Relaxed structures: ScAg2CoF7

In ScAg2CoF7, one F atom in 28 (next to 1 Sc) was replaced by O or Cl. All runs used one cell of 44 atoms, in which the atoms and the lattice relaxed.

ScAg2CoF7 (Imma), spin-polarized, not the ground state, relaxed in r2SCAN (doubtful: the run may have ended in a false, metastable or unconverged electronic or spin state):
{"group": "Imma", "cell": {"a": 7.41, "b": 10.61, "c": 7.807}, "sites": [["Ag", "4a", 0, 0, 0], ["Ag", "4d", 0.25, 0.25, 0.75], ["Co", "4c", 0.25, 0.25, 0.25], ["F", "4e", 0, 0.25, 0.1805], ["F", "8h", 0, 0.0945, 0.7284], ["F", "16j", 0.2013, 0.1174, 0.4348], ["Sc", "4b", 0, 0, 0.5]]}

ScAg2CoF7 (Imma), spin-polarized, not the ground state, relaxed in PBEsol:
{"group": "Imma", "cell": {"a": 7.38, "b": 10.565, "c": 7.796}, "sites": [["Ag", "4a", 0, 0, 0], ["Ag", "4d", 0.25, 0.25, 0.75], ["Co", "4c", 0.25, 0.25, 0.25], ["F", "4e", 0, 0.25, 0.1817], ["F", "8h", 0, 0.0942, 0.7294], ["F", "16j", 0.2016, 0.1179, 0.4354], ["Sc", "4b", 0, 0, 0.5]]}

O substituting for F (next to 1 Sc) in ScAg2CoF7 (Imma), 1 in 28, spin-polarized, not the ground state, relaxed in PBEsol:
44
Lattice="7.3739 0 0 0 -0.1153 -7.7609 0 10.5175 0.1583" pbc="T T T"
Sc 3.687 5.097 -7.598
Ag 0 4.359 -7.514
F 2.203 8.93 -7.254
F 5.171 8.93 -7.254
F 2.246 6.174 -6.765
F 5.128 6.174 -6.765
F 3.687 0.652 -6.132
F 0 7.706 -6.076
Ag 1.687 2.471 -6.029
Ag 5.687 2.471 -6.029
F 3.687 3.771 -5.968
O 0 1.132 -5.846
Co 1.839 7.773 -5.621
Co 5.534 7.773 -5.621
F 0 4.857 -5.392
F 3.687 7.877 -5.108
F 1.486 9.338 -4.426
F 5.888 9.338 -4.426
Sc 0 0.115 -4.141
Ag 3.687 0.069 -3.922
F 1.545 6.685 -3.916
F 5.829 6.685 -3.916
Ag 3.687 5.154 -3.774
Sc 0 5.405 -3.54
F 1.493 1.275 -3.394
F 5.881 1.275 -3.394
F 1.481 4.084 -3.228
F 5.893 4.084 -3.228
F 3.687 2.732 -2.754
Co 1.881 2.592 -1.997
Co 5.493 2.592 -1.997
F 0 9.723 -1.996
Ag 1.71 7.954 -1.763
Ag 5.664 7.954 -1.763
F 3.687 9.415 -1.768
F 0 6.127 -1.644
F 3.687 6.269 -1.525
F 0 2.661 -1.337
F 2.299 1.126 -0.76
F 5.075 1.126 -0.76
F 2.279 3.94 -0.566
F 5.095 3.94 -0.566
Ag 0 0.183 0
Sc 3.687 10.344 0.053
